Relaxed structures from a DFT study of a neutral As atom on Si's site in clean Si(001)-2×1, with its top two layers of Ge

They can include metastable forms and reference structures, such as a clean host or a free molecule. Learned potentials proposed many of the starting structures, and made any amorphous part.

A slab (AsGe32H32Si191, net moment 1 μB), relaxed in r2SCAN+rVV10 with the first 64 atoms held:
256
Lattice="15.3748 0 0 0 15.3748 0 0 0 32.5" pbc="T T F"
H 1.133 1.922 6
H 2.711 1.922 6
H 4.977 1.922 6
H 6.554 1.922 6
H 8.82 1.922 6
H 10.398 1.922 6
H 12.664 1.922 6
H 14.242 1.922 6
H 1.133 5.766 6
H 2.711 5.766 6
H 4.977 5.766 6
H 6.554 5.766 6
H 8.82 5.766 6
H 10.398 5.766 6
H 12.664 5.766 6
H 14.242 5.766 6
H 1.133 9.609 6
H 2.711 9.609 6
H 4.977 9.609 6
H 6.554 9.609 6
H 8.82 9.609 6
H 10.398 9.609 6
H 12.664 9.609 6
H 14.242 9.609 6
H 1.133 13.453 6
H 2.711 13.453 6
H 4.977 13.453 6
H 6.554 13.453 6
H 8.82 13.453 6
H 10.398 13.453 6
H 12.664 13.453 6
H 14.242 13.453 6
Si 0 1.922 6.968
Si 3.844 1.922 6.968
Si 7.687 1.922 6.968
Si 11.531 1.922 6.968
Si 0 5.766 6.968
Si 3.844 5.766 6.968
Si 7.687 5.766 6.968
Si 11.531 5.766 6.968
Si 0 9.609 6.968
Si 3.844 9.609 6.968
Si 7.687 9.609 6.968
Si 11.531 9.609 6.968
Si 0 13.453 6.968
Si 3.844 13.453 6.968
Si 7.687 13.453 6.968
Si 11.531 13.453 6.968
Si 0 0 8.327
Si 3.844 0 8.327
Si 7.687 0 8.327
Si 11.531 0 8.327
Si 0 3.844 8.327
Si 3.844 3.844 8.327
Si 7.687 3.844 8.327
Si 11.531 3.844 8.327
Si 0 7.687 8.327
Si 3.844 7.687 8.327
Si 7.687 7.687 8.327
Si 11.531 7.687 8.327
Si 0 11.531 8.327
Si 3.844 11.531 8.327
Si 7.687 11.531 8.327
Si 11.531 11.531 8.327
Si 1.922 0 9.683
Si 5.765 -0.001 9.686
Si 9.609 -0.001 9.681
Si 13.452 0 9.687
Si 1.922 3.844 9.682
Si 5.766 3.843 9.686
Si 9.609 3.843 9.681
Si 13.453 3.843 9.687
Si 1.922 7.688 9.682
Si 5.765 7.688 9.686
Si 9.609 7.688 9.681
Si 13.453 7.688 9.687
Si 1.922 11.531 9.683
Si 5.766 11.532 9.686
Si 9.609 11.532 9.681
Si 13.453 11.531 9.687
Si 1.922 1.923 11.04
Si 5.764 1.922 11.046
Si 9.61 1.921 11.037
Si 13.453 1.923 11.048
Si 1.921 5.766 11.038
Si 5.764 5.766 11.044
Si 9.611 5.766 11.036
Si 13.454 5.766 11.047
Si 1.922 9.608 11.04
Si 5.764 9.61 11.046
Si 9.61 9.61 11.037
Si 13.453 9.608 11.049
Si 1.921 13.453 11.039
Si 5.765 13.453 11.047
Si 9.61 13.453 11.039
Si 13.453 13.453 11.047
Si 0.005 1.92 12.403
Si 3.84 1.921 12.404
Si 7.693 1.916 12.398
Si 11.525 1.921 12.403
Si 0.005 5.766 12.403
Si 3.839 5.766 12.4
Si 7.693 5.766 12.395
Si 11.526 5.766 12.4
Si 0.005 9.61 12.403
Si 3.84 9.611 12.404
Si 7.693 9.614 12.398
Si 11.524 9.611 12.403
Si 0.005 13.453 12.402
Si 3.838 13.453 12.401
Si 7.692 13.453 12.4
Si 11.526 13.453 12.401
Si 0.01 -0.001 13.762
Si 3.835 -0.001 13.761
Si 11.527 -0.001 13.761
Si 0.006 3.843 13.76
Si 3.829 3.847 13.762
Si 7.694 3.843 13.751
Si 11.527 3.846 13.761
Si 0.01 7.688 13.761
Si 3.833 7.685 13.761
Si 7.698 7.688 13.752
Si 11.53 7.685 13.761
Si 0.006 11.531 13.761
Si 3.832 11.532 13.763
Si 7.693 11.532 13.761
Si 11.523 11.532 13.763
Si 7.697 15.373 13.762
Si 1.916 3.841 15.14
Si 5.769 3.826 15.098
Si 9.601 3.825 15.13
Si 13.453 3.84 15.106
Si 1.923 7.691 15.14
Si 5.773 7.706 15.098
Si 9.607 7.706 15.131
Si 13.456 7.691 15.107
Si 1.918 11.533 15.139
Si 5.763 11.535 15.102
Si 9.607 11.536 15.135
Si 13.453 11.533 15.105
Si 1.923 15.373 15.139
Si 5.766 15.37 15.101
Si 9.613 15.369 15.135
Si 13.455 15.373 15.105
Si 5.713 5.766 16.423
Si 1.918 1.919 16.506
Si 5.756 1.914 16.459
Si 9.617 1.913 16.507
Si 13.455 1.919 16.458
Si 1.917 5.766 16.499
Si 9.661 5.765 16.468
Si 13.455 5.765 16.452
Si 1.919 9.612 16.506
Si 5.758 9.618 16.46
Si 9.618 9.618 16.508
Si 13.456 9.612 16.458
Si 1.92 13.453 16.506
Si 5.763 13.453 16.46
Si 9.611 13.453 16.508
Si 13.454 13.453 16.459
Si 3.862 1.92 17.843
Si 7.662 1.905 17.826
Si 11.561 1.919 17.844
Si 15.349 1.917 17.844
As 7.661 5.767 17.841
Si 15.348 5.768 17.846
Si 3.863 9.618 17.843
Si 7.664 9.62 17.829
Si 11.562 9.618 17.844
Si 15.35 9.608 17.845
Si 11.558 13.45 17.841
Si 3.866 13.451 17.841
Si 7.661 13.456 17.838
Si 15.349 13.456 17.842
Si 3.854 5.764 17.858
Si 11.569 5.762 17.86
Si 3.884 3.837 19.209
Si 7.665 3.79 19.235
Si 11.586 3.835 19.211
Si 15.347 3.842 19.195
Si 3.863 7.695 19.197
Si 11.567 7.695 19.195
Si 15.328 7.689 19.208
Si 3.889 11.535 19.21
Si 7.662 11.536 19.203
Si 11.581 11.535 19.212
Si 15.349 11.533 19.196
Si 3.866 15.372 19.198
Si 7.639 15.371 19.215
Si 11.558 15.371 19.198
Si 15.325 15.373 19.209
Si 7.647 7.741 19.25
Si 1.912 0 20.489
Si 1.922 3.845 20.491
Si 9.631 3.852 20.498
Si 1.912 7.688 20.492
Si 9.625 7.679 20.499
Si 1.926 11.534 20.488
Si 9.618 11.534 20.49
Si 9.604 15.372 20.488
Si 5.74 -0.001 20.637
Si 13.431 -0.001 20.639
Si 13.479 3.844 20.643
Si 5.77 3.851 20.646
Si 5.727 7.681 20.648
Si 13.437 7.687 20.642
Si 5.785 11.533 20.637
Si 13.477 11.532 20.64
Si 1.917 1.922 21.818
Si 9.597 1.918 21.817
Si 1.921 5.766 21.821
Si 9.606 5.766 21.834
Si 1.92 9.612 21.818
Si 9.602 9.613 21.818
Si 1.921 13.454 21.82
Si 9.607 13.454 21.824
Si 5.765 1.917 22.018
Si 13.45 1.919 22.018
Si 5.765 5.765 22.032
Si 13.453 5.766 22.021
Si 5.768 9.614 22.018
Si 13.454 9.611 22.018
Si 5.765 13.453 22.019
Si 13.453 13.453 22.021
Ge 3.781 2.061 23.349
Ge 11.465 2.059 23.344
Ge 3.784 9.743 23.349
Ge 11.471 9.742 23.347
Ge 0.054 1.784 23.353
Ge 7.742 1.789 23.354
Ge 3.781 5.626 23.359
Ge 11.476 5.628 23.36
Ge 0.057 5.901 23.356
Ge 7.744 5.901 23.364
Ge 0.058 9.473 23.354
Ge 7.745 9.474 23.353
Ge 3.787 13.314 23.354
Ge 11.475 13.314 23.357
Ge 0.058 13.588 23.356
Ge 7.742 13.591 23.356
Ge 2.877 -0.001 24.189
Ge 0.964 3.84 24.196
Ge 8.653 3.841 24.204
Ge 2.875 7.688 24.194
Ge 10.559 7.688 24.191
Ge 0.969 11.53 24.197
Ge 8.653 11.534 24.192
Ge 10.555 15.373 24.184
Ge 0.519 0 25.039
Ge 8.2 0.002 25.038
Ge 3.326 3.84 25.045
Ge 11.014 3.838 25.041
Ge 0.516 7.687 25.041
Ge 8.203 7.692 25.043
Ge 3.332 11.529 25.04
Ge 11.011 11.526 25.035

A slab (AsGe32H32Si191, net moment 1 μB), relaxed in r2SCAN+rVV10 with the first 64 atoms held:
256
Lattice="15.3748 0 0 0 15.3748 0 0 0 32.5" pbc="T T F"
H 1.133 1.922 6
H 2.711 1.922 6
H 4.977 1.922 6
H 6.554 1.922 6
H 8.82 1.922 6
H 10.398 1.922 6
H 12.664 1.922 6
H 14.242 1.922 6
H 1.133 5.766 6
H 2.711 5.766 6
H 4.977 5.766 6
H 6.554 5.766 6
H 8.82 5.766 6
H 10.398 5.766 6
H 12.664 5.766 6
H 14.242 5.766 6
H 1.133 9.609 6
H 2.711 9.609 6
H 4.977 9.609 6
H 6.554 9.609 6
H 8.82 9.609 6
H 10.398 9.609 6
H 12.664 9.609 6
H 14.242 9.609 6
H 1.133 13.453 6
H 2.711 13.453 6
H 4.977 13.453 6
H 6.554 13.453 6
H 8.82 13.453 6
H 10.398 13.453 6
H 12.664 13.453 6
H 14.242 13.453 6
Si 0 1.922 6.968
Si 3.844 1.922 6.968
Si 7.687 1.922 6.968
Si 11.531 1.922 6.968
Si 0 5.766 6.968
Si 3.844 5.766 6.968
Si 7.687 5.766 6.968
Si 11.531 5.766 6.968
Si 0 9.609 6.968
Si 3.844 9.609 6.968
Si 7.687 9.609 6.968
Si 11.531 9.609 6.968
Si 0 13.453 6.968
Si 3.844 13.453 6.968
Si 7.687 13.453 6.968
Si 11.531 13.453 6.968
Si 0 0 8.327
Si 3.844 0 8.327
Si 7.687 0 8.327
Si 11.531 0 8.327
Si 0 3.844 8.327
Si 3.844 3.844 8.327
Si 7.687 3.844 8.327
Si 11.531 3.844 8.327
Si 0 7.687 8.327
Si 3.844 7.687 8.327
Si 7.687 7.687 8.327
Si 11.531 7.687 8.327
Si 0 11.531 8.327
Si 3.844 11.531 8.327
Si 7.687 11.531 8.327
Si 11.531 11.531 8.327
Si 1.922 0 9.682
Si 5.766 0 9.686
Si 9.609 0 9.681
Si 13.453 0 9.687
Si 1.922 3.841 9.682
Si 5.768 3.838 9.687
Si 9.607 3.838 9.683
Si 13.453 3.841 9.687
Si 1.922 7.688 9.683
Si 5.766 7.688 9.682
Si 9.608 7.687 9.678
Si 13.453 7.687 9.688
Si 1.922 11.534 9.682
Si 5.768 11.537 9.687
Si 9.607 11.537 9.683
Si 13.453 11.534 9.687
Si 1.92 1.921 11.04
Si 9.612 1.919 11.042
Si 13.454 1.92 11.049
Si 1.917 5.765 11.037
Si 5.747 5.769 11.044
Si 9.628 5.769 11.035
Si 13.457 5.764 11.046
Si 1.917 9.61 11.037
Si 5.747 9.606 11.043
Si 9.627 9.605 11.035
Si 13.457 9.61 11.046
Si 1.92 13.454 11.04
Si 9.612 13.455 11.042
Si 13.454 13.454 11.049
Si 5.763 1.919 11.051
Si 5.763 13.456 11.051
Si 0.005 1.92 12.405
Si 3.836 1.919 12.404
Si 7.693 1.919 12.399
Si 11.529 1.918 12.404
Si 7.693 5.711 12.37
Si 0.005 5.763 12.406
Si 3.829 5.757 12.407
Si 11.535 5.757 12.407
Si 0.005 9.612 12.406
Si 3.83 9.618 12.407
Si 11.535 9.618 12.407
Si 7.692 9.663 12.37
Si 0.005 13.454 12.405
Si 3.835 13.457 12.404
Si 7.692 13.456 12.399
Si 11.529 13.457 12.404
Si 11.535 7.687 13.75
Si 0.006 0 13.764
Si 3.831 0 13.768
Si 7.693 0 13.769
Si 11.523 0 13.768
Si 0.01 3.841 13.765
Si 3.831 3.838 13.765
Si 7.697 3.829 13.784
Si 11.531 3.838 13.766
Si 0.007 7.687 13.76
Si 3.821 7.688 13.75
As 7.693 7.687 13.764
Si 0.01 11.533 13.765
Si 3.831 11.538 13.766
Si 7.697 11.545 13.785
Si 11.531 11.538 13.766
Si 1.917 0 15.143
Si 5.762 0 15.108
Si 9.608 0 15.142
Si 13.453 0 15.109
Si 1.922 3.841 15.145
Si 5.758 3.835 15.11
Si 9.621 3.835 15.144
Si 13.458 3.841 15.111
Si 1.915 7.687 15.149
Si 5.71 7.688 15.149
Si 13.456 7.687 15.115
Si 1.921 11.534 15.145
Si 5.758 11.54 15.11
Si 9.621 11.54 15.144
Si 13.458 11.534 15.111
Si 9.661 7.687 15.182
Si 1.921 1.92 16.511
Si 5.765 1.917 16.467
Si 9.61 1.917 16.515
Si 13.454 1.92 16.463
Si 5.772 5.748 16.471
Si 9.603 5.747 16.52
Si 1.92 5.763 16.51
Si 13.455 5.763 16.461
Si 1.92 9.612 16.509
Si 5.771 9.628 16.472
Si 9.603 9.627 16.519
Si 13.455 9.612 16.461
Si 1.921 13.455 16.512
Si 5.765 13.458 16.467
Si 9.609 13.458 16.516
Si 13.454 13.455 16.463
Si 3.867 1.918 17.846
Si 7.662 1.923 17.848
Si 11.558 1.918 17.846
Si 15.35 1.924 17.847
Si 3.864 5.773 17.847
Si 11.561 5.772 17.848
Si 15.35 5.763 17.848
Si 3.863 9.603 17.847
Si 11.561 9.603 17.846
Si 15.35 9.612 17.847
Si 3.867 13.457 17.847
Si 7.662 13.451 17.849
Si 11.558 13.457 17.847
Si 15.35 13.45 17.847
Si 7.662 5.762 17.859
Si 7.662 9.612 17.858
Si 3.892 0 19.214
Si 7.661 0 19.203
Si 11.579 0 19.214
Si 15.349 0 19.2
Si 3.872 3.843 19.197
Si 7.639 3.838 19.218
Si 11.554 3.843 19.198
Si 15.327 3.843 19.212
Si 3.892 7.688 19.216
Si 7.661 7.687 19.209
Si 11.578 7.687 19.216
Si 15.349 7.687 19.2
Si 3.871 11.532 19.198
Si 7.639 11.536 19.218
Si 11.554 11.531 19.198
Si 15.326 11.531 19.212
Si 1.928 0.001 20.49
Si 9.616 0 20.492
Si 1.916 3.846 20.487
Si 9.604 3.843 20.493
Si 1.927 7.688 20.492
Si 9.617 7.687 20.496
Si 1.916 11.53 20.488
Si 9.604 11.53 20.493
Si 5.786 0 20.643
Si 13.476 0 20.641
Si 5.742 3.844 20.644
Si 13.43 3.845 20.639
Si 5.785 7.688 20.647
Si 13.476 7.687 20.642
Si 5.741 11.531 20.644
Si 13.43 11.529 20.639
Si 1.922 1.924 21.817
Si 9.608 1.921 21.822
Si 1.922 5.766 21.821
Si 9.608 5.764 21.825
Si 1.922 9.61 21.82
Si 9.608 9.609 21.823
Si 1.921 13.453 21.819
Si 9.609 13.453 21.822
Si 5.764 1.922 22.022
Si 13.452 1.922 22.018
Si 5.764 5.764 22.024
Si 13.452 5.765 22.02
Si 5.764 9.611 22.024
Si 13.452 9.609 22.021
Si 5.764 13.453 22.022
Si 13.452 13.452 22.018
Ge 0.058 2.057 23.35
Ge 3.783 1.787 23.355
Ge 11.474 1.786 23.355
Ge 7.744 2.059 23.357
Ge 0.057 5.626 23.354
Ge 7.745 5.628 23.358
Ge 3.783 5.902 23.357
Ge 11.474 5.903 23.357
Ge 3.784 9.474 23.358
Ge 11.473 9.474 23.357
Ge 0.058 9.744 23.354
Ge 7.745 9.745 23.358
Ge 0.057 13.312 23.351
Ge 7.745 13.315 23.355
Ge 3.783 13.59 23.355
Ge 11.473 13.59 23.354
Ge 8.654 -0.001 24.195
Ge 2.871 3.844 24.196
Ge 10.562 3.844 24.193
Ge 0.967 7.684 24.194
Ge 8.654 7.686 24.197
Ge 2.872 11.533 24.195
Ge 10.562 11.533 24.194
Ge 0.964 15.372 24.193
Ge 3.323 0.001 25.04
Ge 11.015 0.001 25.041
Ge 0.51 3.84 25.041
Ge 8.203 3.842 25.044
Ge 3.326 7.688 25.043
Ge 11.014 7.689 25.043
Ge 0.512 11.529 25.041
Ge 8.203 11.531 25.043

A slab (AsGe32H32Si191, net moment 1 μB), relaxed in r2SCAN+rVV10 with the first 64 atoms held:
256
Lattice="15.3748 0 0 0 15.3748 0 0 0 32.5" pbc="T T F"
H 1.133 1.922 6
H 2.711 1.922 6
H 4.977 1.922 6
H 6.554 1.922 6
H 8.82 1.922 6
H 10.398 1.922 6
H 12.664 1.922 6
H 14.242 1.922 6
H 1.133 5.766 6
H 2.711 5.766 6
H 4.977 5.766 6
H 6.554 5.766 6
H 8.82 5.766 6
H 10.398 5.766 6
H 12.664 5.766 6
H 14.242 5.766 6
H 1.133 9.609 6
H 2.711 9.609 6
H 4.977 9.609 6
H 6.554 9.609 6
H 8.82 9.609 6
H 10.398 9.609 6
H 12.664 9.609 6
H 14.242 9.609 6
H 1.133 13.453 6
H 2.711 13.453 6
H 4.977 13.453 6
H 6.554 13.453 6
H 8.82 13.453 6
H 10.398 13.453 6
H 12.664 13.453 6
H 14.242 13.453 6
Si 0 1.922 6.968
Si 3.844 1.922 6.968
Si 7.687 1.922 6.968
Si 11.531 1.922 6.968
Si 0 5.766 6.968
Si 3.844 5.766 6.968
Si 7.687 5.766 6.968
Si 11.531 5.766 6.968
Si 0 9.609 6.968
Si 3.844 9.609 6.968
Si 7.687 9.609 6.968
Si 11.531 9.609 6.968
Si 0 13.453 6.968
Si 3.844 13.453 6.968
Si 7.687 13.453 6.968
Si 11.531 13.453 6.968
Si 0 0 8.327
Si 3.844 0 8.327
Si 7.687 0 8.327
Si 11.531 0 8.327
Si 0 3.844 8.327
Si 3.844 3.844 8.327
Si 7.687 3.844 8.327
Si 11.531 3.844 8.327
Si 0 7.687 8.327
Si 3.844 7.687 8.327
Si 7.687 7.687 8.327
Si 11.531 7.687 8.327
Si 0 11.531 8.327
Si 3.844 11.531 8.327
Si 7.687 11.531 8.327
Si 11.531 11.531 8.327
Si 1.922 0 9.682
Si 5.766 0 9.686
Si 9.609 0 9.681
Si 13.453 0 9.687
Si 1.922 3.841 9.682
Si 5.768 3.838 9.687
Si 9.607 3.838 9.683
Si 13.453 3.841 9.687
Si 1.922 7.687 9.683
Si 5.766 7.688 9.682
Si 9.608 7.687 9.678
Si 13.453 7.687 9.688
Si 1.922 11.534 9.682
Si 5.768 11.537 9.687
Si 9.607 11.537 9.683
Si 13.453 11.533 9.687
Si 1.92 1.921 11.04
Si 9.612 1.919 11.042
Si 13.455 1.92 11.049
Si 1.917 5.764 11.037
Si 5.747 5.769 11.044
Si 9.627 5.769 11.035
Si 13.457 5.764 11.046
Si 1.917 9.611 11.037
Si 5.747 9.606 11.043
Si 9.627 9.605 11.035
Si 13.457 9.61 11.046
Si 1.92 13.454 11.04
Si 9.612 13.455 11.043
Si 13.455 13.454 11.049
Si 5.763 1.92 11.051
Si 5.763 13.456 11.051
Si 0.005 1.92 12.405
Si 3.836 1.919 12.404
Si 7.693 1.918 12.399
Si 11.529 1.919 12.404
Si 7.692 5.712 12.371
Si 0.005 5.763 12.406
Si 3.829 5.757 12.407
Si 11.535 5.757 12.407
Si 0.005 9.611 12.406
Si 3.829 9.619 12.406
Si 11.535 9.618 12.407
Si 7.691 9.663 12.37
Si 0.005 13.454 12.405
Si 3.836 13.456 12.404
Si 7.693 13.457 12.399
Si 11.529 13.456 12.404
Si 3.825 7.688 13.748
Si 11.539 7.688 13.749
Si 0.01 0 13.766
Si 3.836 0 13.766
Si 7.698 0 13.771
Si 11.527 0 13.766
Si 0.007 3.841 13.763
Si 3.828 3.837 13.767
Si 7.694 3.829 13.783
Si 11.527 3.837 13.767
Si 0.01 7.687 13.761
As 7.697 7.688 13.766
Si 0.007 11.533 13.763
Si 3.828 11.538 13.767
Si 7.694 11.545 13.783
Si 11.527 11.537 13.767
Si 1.924 0 15.143
Si 5.765 0.001 15.108
Si 9.615 0 15.142
Si 13.457 0 15.109
Si 1.916 3.841 15.144
Si 5.756 3.835 15.11
Si 9.615 3.835 15.144
Si 13.455 3.841 15.111
Si 1.922 7.687 15.149
Si 5.713 7.689 15.149
Si 13.459 7.688 15.115
Si 1.916 11.534 15.144
Si 5.756 11.54 15.11
Si 9.615 11.539 15.144
Si 13.455 11.534 15.111
Si 9.669 7.686 15.183
Si 1.921 1.92 16.512
Si 5.766 1.917 16.467
Si 9.611 1.916 16.516
Si 13.455 1.92 16.463
Si 5.773 5.748 16.471
Si 9.605 5.747 16.519
Si 1.921 5.763 16.509
Si 13.456 5.763 16.461
Si 1.921 9.612 16.509
Si 5.772 9.628 16.471
Si 9.604 9.627 16.52
Si 13.455 9.612 16.461
Si 1.921 13.455 16.511
Si 5.765 13.459 16.467
Si 9.61 13.458 16.515
Si 13.454 13.455 16.463
Si 3.867 1.924 17.847
Si 7.663 1.917 17.848
Si 11.559 1.924 17.847
Si 15.35 1.918 17.847
Si 3.865 5.767 17.846
Si 11.562 5.766 17.847
Si 15.351 5.768 17.847
Si 3.865 9.609 17.847
Si 11.562 9.609 17.847
Si 15.35 9.606 17.848
Si 3.867 13.452 17.846
Si 7.663 13.457 17.847
Si 11.559 13.451 17.846
Si 15.35 13.456 17.846
Si 7.663 5.768 17.858
Si 7.663 9.606 17.859
Si 3.87 0 19.201
Si 7.64 -0.001 19.216
Si 11.558 0 19.2
Si 15.327 -0.001 19.213
Si 3.895 3.844 19.211
Si 7.663 3.839 19.204
Si 11.579 3.843 19.211
Si 15.35 3.843 19.198
Si 3.871 7.687 19.202
Si 7.64 7.687 19.222
Si 11.557 7.687 19.202
Si 15.327 7.687 19.212
Si 3.895 11.533 19.211
Si 7.662 11.536 19.204
Si 11.578 11.532 19.211
Si 15.35 11.532 19.198
Si 1.916 0 20.49
Si 9.605 0 20.492
Si 1.93 3.847 20.487
Si 9.617 3.845 20.492
Si 1.916 7.687 20.491
Si 9.606 7.687 20.496
Si 1.929 11.53 20.487
Si 9.617 11.531 20.492
Si 5.743 0 20.643
Si 13.432 -0.001 20.64
Si 5.788 3.844 20.643
Si 13.476 3.846 20.639
Si 5.743 7.687 20.646
Si 13.432 7.687 20.642
Si 5.788 11.531 20.643
Si 13.476 11.529 20.639
Si 1.925 1.925 21.818
Si 9.611 1.922 21.821
Si 1.924 5.766 21.821
Si 9.61 5.764 21.823
Si 1.924 9.61 21.82
Si 9.61 9.61 21.824
Si 1.926 13.452 21.817
Si 9.611 13.453 21.821
Si 5.766 1.922 22.021
Si 13.453 1.922 22.017
Si 5.767 5.764 22.024
Si 13.453 5.765 22.02
Si 5.767 9.61 22.023
Si 13.453 9.609 22.02
Si 5.767 13.453 22.022
Si 13.453 13.451 22.018
Ge 0.059 1.785 23.349
Ge 0.06 13.587 23.35
Ge 7.747 1.785 23.354
Ge 3.786 2.059 23.355
Ge 11.475 2.059 23.354
Ge 3.787 5.628 23.358
Ge 11.475 5.63 23.356
Ge 0.059 5.901 23.354
Ge 7.747 5.901 23.359
Ge 0.059 9.471 23.353
Ge 7.747 9.472 23.357
Ge 3.786 9.746 23.356
Ge 11.475 9.746 23.356
Ge 3.787 13.315 23.356
Ge 11.475 13.316 23.355
Ge 7.747 13.588 23.355
Ge 2.876 0 24.193
Ge 10.564 0.001 24.193
Ge 0.968 3.841 24.193
Ge 8.658 3.842 24.197
Ge 2.875 7.687 24.194
Ge 10.564 7.688 24.195
Ge 0.97 11.529 24.192
Ge 8.658 11.53 24.195
Ge 8.205 -0.001 25.041
Ge 3.328 3.843 25.044
Ge 11.019 3.843 25.042
Ge 0.515 7.686 25.04
Ge 8.205 7.687 25.043
Ge 3.329 11.531 25.043
Ge 11.018 11.532 25.042
Ge 0.516 15.373 25.034
